Relaxed structures: In3As2

In In3As2, every As atom was replaced by C, O or P. Each began in the structure of In3As2, and the atoms and the lattice relaxed within its symmetry.

In3As2 (R-3m), relaxed in MS-B86bl (VASP):
{"group": "R-3m", "cell": {"a": 4.073, "c": 25.48}, "sites": [["As", "6c", 0, 0, 0.3982], ["In", "3a", 0, 0, 0], ["In", "6c", 0, 0, 0.209]]}

In3As2 (R-3m), relaxed in r2SCAN+D3(BJ) (our DFT code):
{"group": "R-3m", "cell": {"a": 4.029, "c": 25.41}, "sites": [["As", "6c", 0, 0, 0.398], ["In", "3a", 0, 0, 0], ["In", "6c", 0, 0, 0.2092]]}

In3C2 (R-3m), unstable to distortion according to a learned potential, relaxed in r2SCAN (our DFT code):
{"group": "R-3m", "cell": {"a": 3.469, "c": 23.202}, "sites": [["C", "6c", 0, 0, 0.3947], ["In", "3a", 0, 0, 0], ["In", "6c", 0, 0, 0.2214]]}

In3C2 (R-3m), unstable to distortion according to a learned potential, relaxed in PBEsol (our DFT code):
{"group": "R-3m", "cell": {"a": 3.45, "c": 23.04}, "sites": [["C", "6c", 0, 0, 0.3947], ["In", "3a", 0, 0, 0], ["In", "6c", 0, 0, 0.2209]]}

In3C2 (R-3m), unstable to distortion according to a learned potential, relaxed in r2SCAN+D3(BJ) (our DFT code):
{"group": "R-3m", "cell": {"a": 3.452, "c": 23.07}, "sites": [["C", "6c", 0, 0, 0.3947], ["In", "3a", 0, 0, 0], ["In", "6c", 0, 0, 0.2209]]}

In3C2 (R-3m), unstable to distortion according to a learned potential, relaxed in HSE06 (our DFT code):
{"group": "R-3m", "cell": {"a": 3.499, "c": 22.884}, "sites": [["C", "6c", 0, 0, 0.3954], ["In", "3a", 0, 0, 0], ["In", "6c", 0, 0, 0.2234]]}

In3O2 (R-3m), unstable to distortion according to a learned potential, relaxed in r2SCAN (our DFT code) (doubtful: two programs disagree under PBEsol):
{"group": "R-3m", "cell": {"a": 3.338, "c": 28.89}, "sites": [["In", "3a", 0, 0, 0], ["In", "6c", 0, 0, 0.2112], ["O", "6c", 0, 0, 0.4222]]}

In3O2 (R-3m), unstable to distortion according to a learned potential, relaxed in PBEsol (our DFT code) (doubtful: two programs disagree under PBEsol):
{"group": "R-3m", "cell": {"a": 3.336, "c": 27.741}, "sites": [["In", "3a", 0, 0, 0], ["In", "6c", 0, 0, 0.2119], ["O", "6c", 0, 0, 0.4184]]}

In3O2 (R-3m), unstable to distortion according to a learned potential, relaxed in r2SCAN+D3(BJ) (our DFT code):
{"group": "R-3m", "cell": {"a": 3.323, "c": 28.379}, "sites": [["In", "3a", 0, 0, 0], ["In", "6c", 0, 0, 0.2112], ["O", "6c", 0, 0, 0.4208]]}

In3O2 (R-3m), unstable to distortion according to a learned potential, relaxed in HSE06 (our DFT code):
{"group": "R-3m", "cell": {"a": 3.34, "c": 29.453}, "sites": [["In", "3a", 0, 0, 0], ["In", "6c", 0, 0, 0.211], ["O", "6c", 0, 0, 0.4241]]}

In3P2 (R-3m), relaxed in r2SCAN (our DFT code):
{"group": "R-3m", "cell": {"a": 3.923, "c": 25.238}, "sites": [["In", "3a", 0, 0, 0], ["In", "6c", 0, 0, 0.2116], ["P", "6c", 0, 0, 0.3971]]}

In3P2 (R-3m), relaxed in PBEsol (our DFT code):
{"group": "R-3m", "cell": {"a": 3.895, "c": 24.98}, "sites": [["In", "3a", 0, 0, 0], ["In", "6c", 0, 0, 0.2112], ["P", "6c", 0, 0, 0.3972]]}

In3P2 (R-3m), relaxed in MS-B86bl (VASP):
{"group": "R-3m", "cell": {"a": 3.932, "c": 25.332}, "sites": [["In", "3a", 0, 0, 0], ["In", "6c", 0, 0, 0.2117], ["P", "6c", 0, 0, 0.397]]}

In3P2 (R-3m), relaxed in r2SCAN+D3(BJ) (our DFT code):
{"group": "R-3m", "cell": {"a": 3.899, "c": 25.061}, "sites": [["In", "3a", 0, 0, 0], ["In", "6c", 0, 0, 0.2113], ["P", "6c", 0, 0, 0.3971]]}

In3P2 (R-3m), relaxed in HSE06 (our DFT code):
{"group": "R-3m", "cell": {"a": 3.909, "c": 25.353}, "sites": [["In", "3a", 0, 0, 0], ["In", "6c", 0, 0, 0.2123], ["P", "6c", 0, 0, 0.3969]]}

In3P2 (R-3m), held on the lattice of In3As2, relaxed in r2SCAN (our DFT code):
{"group": "R-3m", "cell": {"a": 4.054, "c": 25.619}, "sites": [["In", "3a", 0, 0, 0], ["In", "6c", 0, 0, 0.2137], ["P", "6c", 0, 0, 0.3966]]}

In3P2 (R-3m), held on the lattice of In3As2, relaxed in PBEsol (our DFT code):
{"group": "R-3m", "cell": {"a": 4.042, "c": 25.197}, "sites": [["In", "3a", 0, 0, 0], ["In", "6c", 0, 0, 0.2131], ["P", "6c", 0, 0, 0.3971]]}

In3P2 (R-3m), held on the lattice of In3As2, relaxed in r2SCAN+D3(BJ) (our DFT code):
{"group": "R-3m", "cell": {"a": 4.029, "c": 25.414}, "sites": [["In", "3a", 0, 0, 0], ["In", "6c", 0, 0, 0.213], ["P", "6c", 0, 0, 0.3968]]}

In3P2 (R-3m), held on the lattice of In3As2, relaxed in HSE06 (our DFT code):
{"group": "R-3m", "cell": {"a": 4.038, "c": 25.837}, "sites": [["In", "3a", 0, 0, 0], ["In", "6c", 0, 0, 0.2144], ["P", "6c", 0, 0, 0.3963]]}
